Relaxed surfaces of BaHfTe3 (Pnma)

Miller indices refer to the conventional cell with roughly a = 9.8 Å, b = 4.2 Å, c = 16.2 Å. A slab's termination, or an adsorbate's site, needn't be the most stable one. Unless it was free, the lattice is the bulk crystal's, which may come from another functional.

A (101) slab (8 Ba, 8 Hf and 24 Te atoms), relaxed in r2SCAN:
40
Lattice="4.3026 0 0 0 18.8719 0 0 0 32.568" pbc="T T F"
Te 3.227 1.729 7.881
Te 1.076 7.673 9.045
Te 1.076 17.059 9.106
Ba 1.076 4.084 9.168
Hf 3.227 0.032 9.98
Ba 3.227 14.657 10.45
Te 3.227 10.879 10.835
Hf 3.227 7.847 10.939
Te 1.076 1.461 11.376
Te 3.227 5.102 11.635
Te 3.227 17.331 12.705
Hf 1.076 10.998 12.873
Te 1.076 13.848 12.89
Te 1.076 8.144 13.003
Hf 1.076 0.014 13.933
Ba 1.076 4.654 14.35
Te 3.227 1.78 14.802
Te 3.227 11.069 14.851
Ba 3.227 14.742 15.497
Te 3.227 6.632 16.27
Te 1.076 17.381 16.298
Ba 1.076 9.271 17.071
Te 1.076 12.944 17.717
Te 1.076 3.361 17.766
Ba 3.227 0.487 18.218
Hf 3.227 5.126 18.635
Te 3.227 15.869 19.565
Te 3.227 10.164 19.678
Hf 3.227 13.015 19.695
Te 1.076 6.682 19.863
Te 1.076 0.039 20.933
Te 3.227 3.68 21.192
Hf 1.076 16.166 21.629
Te 1.076 13.134 21.733
Ba 1.076 9.355 22.119
Hf 1.076 5.109 22.588
Ba 3.227 1.057 23.4
Te 3.227 6.954 23.462
Te 3.227 16.34 23.523
Te 1.076 3.412 24.687

A (101) slab (8 Ba, 8 Hf and 24 Te atoms), relaxed in r2SCAN with the first 19 atoms held:
40
Lattice="4.3026 0 0 0 18.8719 0 0 0 32.2207" pbc="T T F"
Hf 3.227 2.673 12.166
Te 1.076 15.298 12.374
Te 3.227 18.765 12.48
Te 1.076 8.697 13.638
Te 3.227 12.164 13.744
Hf 1.076 5.917 13.952
Te 1.076 2.972 14.142
Hf 1.076 13.788 14.91
Ba 1.076 18.39 15.278
Te 3.227 15.535 15.814
Te 3.227 5.927 15.919
Ba 3.227 9.581 16.302
Te 1.076 12.243 17.242
Te 3.227 1.488 17.277
Ba 1.076 4.15 18.218
Te 1.076 7.804 18.6
Te 1.076 17.068 18.705
Ba 3.227 14.212 19.241
Hf 3.227 18.815 19.609
Ba 3.227 5.201 8.646
Te 1.076 7.611 8.776
Te 3.227 15.44 8.845
Ba 1.076 17.733 10.019
Te 1.076 2.595 10.076
Te 1.076 12.05 10.113
Ba 3.227 9.326 10.872
Hf 3.227 13.769 11.023
Te 3.227 5.618 11.997
Te 3.227 10.794 20.363
Te 1.076 1.745 20.647
Hf 3.227 8.035 20.595
Te 3.227 5.072 20.709
Te 1.076 13.886 21.914
Te 3.227 17.483 22.324
Hf 1.076 11.197 22.49
Te 1.076 8.072 22.616
Hf 1.076 0.428 22.991
Ba 1.076 4.622 23.159
Te 3.227 1.938 24.329
Te 3.227 11.144 24.297

A (001) slab (4 Ba, 4 Hf and 12 Te atoms), relaxed in r2SCAN:
20
Lattice="4.3026 0 0 0 9.8497 0 0 0 30.7538" pbc="T T F"
Te 1.076 7.897 7.9
Ba 3.227 0.421 8.931
Te 3.227 4.647 9.552
Hf 1.076 6.533 10.273
Te 1.076 1.645 11.32
Te 3.227 8.107 11.517
Hf 3.227 3.394 12.267
Te 1.076 5.198 12.992
Ba 1.076 9.244 14.196
Te 3.227 2.153 14.784
Te 3.227 7.078 15.97
Ba 1.076 4.319 16.558
Te 1.076 0.273 17.762
Hf 3.227 8.319 18.487
Te 3.227 3.182 19.237
Te 1.076 6.57 19.434
Hf 1.076 1.609 20.481
Te 3.227 9.572 21.201
Ba 3.227 5.346 21.823
Te 1.076 2.972 22.854

A (110) slab (12 Ba, 12 Hf and 36 Te atoms), relaxed in r2SCAN:
60
Lattice="10.7485 0 0 0 16.0975 0 0 0 27.892" pbc="T T F"
Te 4.549 11.09 7.545
Te 4.991 16.045 8.376
Te 6.387 6.532 8.704
Te 1.095 14.913 8.702
Ba 1.26 11.229 8.79
Ba 6.715 2.893 9.039
Hf 4.988 8.863 9.005
Te 2.529 8.103 9.84
Te 8.923 12.592 9.798
Hf 2.851 0.72 9.874
Te 3.566 3.43 9.91
Te 9.665 8.304 10.4
Ba 5.549 13.211 10.392
Hf 9.839 15.024 10.736
Te 0.172 1.654 10.96
Ba 0.992 5.321 11.232
Te 6.01 9.787 11.344
Hf 7.411 7.165 11.409
Te 7.364 0.037 11.571
Te 8.287 4.52 11.763
Te 2.534 11.66 11.925
Te 3.483 15.896 12.418
Hf 3.386 9.038 12.553
Te 4.695 6.379 12.754
Ba 9.901 10.867 12.755
Ba 5.365 2.863 13.077
Te 10.624 14.339 13.294
Hf 1.085 0.958 13.586
Te 1.044 7.993 13.723
Te 6.939 12.613 13.792
Te 2.087 3.484 14.1
Te 7.982 8.105 14.169
Hf 7.941 15.14 14.306
Te 9.151 1.759 14.598
Ba 3.662 13.235 14.814
Ba 9.874 5.231 15.137
Te 4.331 9.719 15.138
Hf 5.64 7.06 15.339
Te 5.543 0.201 15.474
Te 6.492 4.438 15.967
Te 0.739 11.577 16.129
Te 1.662 16.061 16.321
Te 3.016 6.31 16.548
Hf 1.615 8.933 16.483
Ba 8.034 10.777 16.66
Te 8.854 14.444 16.932
Hf 9.936 1.073 17.156
Ba 3.478 2.887 17.5
Te 10.11 7.793 17.492
Te 5.46 12.667 17.982
Hf 6.175 15.378 18.018
Te 0.103 3.505 18.094
Te 6.497 7.995 18.052
Hf 4.039 7.235 18.887
Ba 2.311 13.205 18.853
Ba 7.767 4.868 19.102
Te 7.931 1.184 19.19
Te 2.639 9.566 19.188
Te 4.035 0.052 19.516
Te 4.477 5.007 20.347

A (100) slab (8 Ba, 8 Hf and 24 Te atoms), relaxed in r2SCAN with the first 24 atoms held:
40
Lattice="4.3026 0 0 0 16.0975 0 0 0 35.967" pbc="T T F"
Ba 1.076 5.233 12.458
Te 3.227 14.403 12.825
Te 1.076 1.694 13.292
Ba 3.227 10.865 13.659
Te 1.076 8.149 14.692
Hf 1.076 15.18 14.667
Te 3.227 4.596 15.192
Te 1.076 12.645 15.85
Te 3.227 0.101 16.35
Hf 3.227 7.131 16.375
Ba 1.076 2.816 17.383
Te 3.227 9.743 17.75
Te 1.076 6.354 18.217
Ba 3.227 13.281 18.584
Hf 1.076 8.966 19.592
Te 1.076 15.997 19.617
Te 3.227 3.453 20.117
Te 1.076 11.501 20.775
Hf 3.227 0.918 21.3
Te 3.227 7.948 21.275
Ba 1.076 5.233 22.308
Te 3.227 14.403 22.675
Te 1.076 1.694 23.142
Ba 3.227 10.865 23.509
Te 3.227 10.166 7.806
Ba 3.227 13.49 9.359
Te 1.076 0.03 9.641
Hf 1.076 9.353 9.555
Te 3.227 3.586 10.313
Te 3.227 7.887 10.897
Te 1.076 11.569 11.122
Hf 3.227 1.128 11.375
Hf 1.076 14.969 24.592
Te 3.227 4.528 24.845
Te 1.076 8.211 25.07
Te 1.076 12.512 25.654
Te 3.227 16.067 26.326
Hf 3.227 6.745 26.412
Ba 1.076 2.608 26.608
Te 1.076 5.932 28.161

A (102) slab (16 Ba, 16 Hf and 48 Te atoms), relaxed in r2SCAN:
80
Lattice="8.6052 0 0 0 25.4401 0 0 0 29.3765" pbc="T T F"
Ba 7.531 5.374 8.587
Te 3.246 8.895 9.347
Te 7.527 8.871 9.313
Ba 1.066 15.306 9.439
Te 1.073 23.977 9.4
Te 5.378 23.983 9.391
Te 7.532 2.143 10.023
Te 7.56 12.568 9.956
Te 3.222 2.089 10.071
Te 3.219 12.628 10.052
Hf 1.119 10.6 10.198
Hf 5.348 10.623 10.169
Te 3.22 18.012 10.168
Te 7.532 18.013 10.158
Ba 1.08 20.748 10.717
Ba 5.37 20.755 10.676
Te 1.22 5.597 10.815
Te 5.233 5.592 10.809
Hf 3.226 24.824 11.149
Hf 7.525 24.797 11.137
Hf 1.1 3.003 11.885
Hf 5.352 2.997 11.881
Te 5.382 15.209 12.53
Te 1.076 15.215 12.727
Te 3.233 22.424 12.734
Te 7.519 22.424 12.711
Te 5.404 10.132 12.841
Hf 3.29 17.183 12.833
Hf 7.475 17.187 12.814
Ba 7.527 7.242 12.859
Te 1.057 10.123 12.875
Te 1.058 0.306 12.976
Te 5.393 0.303 12.971
Ba 3.234 7.362 12.952
Te 1.064 18.975 13.62
Te 5.393 19.033 13.616
Te 3.233 3.694 13.747
Te 7.522 3.683 13.718
Ba 7.519 12.684 13.941
Ba 3.242 12.671 13.951
Ba 5.388 22.942 15.435
Ba 1.06 22.955 15.426
Te 1.07 6.492 15.629
Te 5.386 6.503 15.658
Te 7.515 16.593 15.76
Te 3.238 16.651 15.756
Ba 1.068 2.824 16.425
Te 3.245 9.88 16.4
Te 7.514 9.883 16.405
Te 3.245 0.063 16.501
Te 7.504 0.054 16.535
Ba 5.381 2.944 16.518
Hf 1.012 18.443 16.544
Te 1.069 13.202 16.642
Hf 5.432 18.439 16.563
Te 3.226 20.411 16.649
Te 5.389 13.202 16.665
Te 7.526 20.417 16.847
Hf 3.203 7.183 17.491
Hf 7.555 7.189 17.496
Hf 1.077 10.802 18.227
Hf 5.383 10.829 18.239
Te 3.082 4.589 18.561
Te 7.674 4.594 18.567
Ba 3.223 14.878 18.66
Ba 7.538 14.871 18.7
Te 1.082 17.614 19.209
Te 5.376 17.613 19.219
Hf 3.183 25.026 19.178
Hf 7.559 25.003 19.207
Te 1.08 8.097 19.306
Te 1.084 22.998 19.325
Te 5.376 8.043 19.353
Te 5.348 23.058 19.42
Ba 3.237 20.32 19.937
Te 1.057 1.291 20.03
Te 3.23 11.649 19.976
Te 7.53 11.643 19.986
Te 5.38 1.315 20.064
Ba 5.377 4.812 20.789
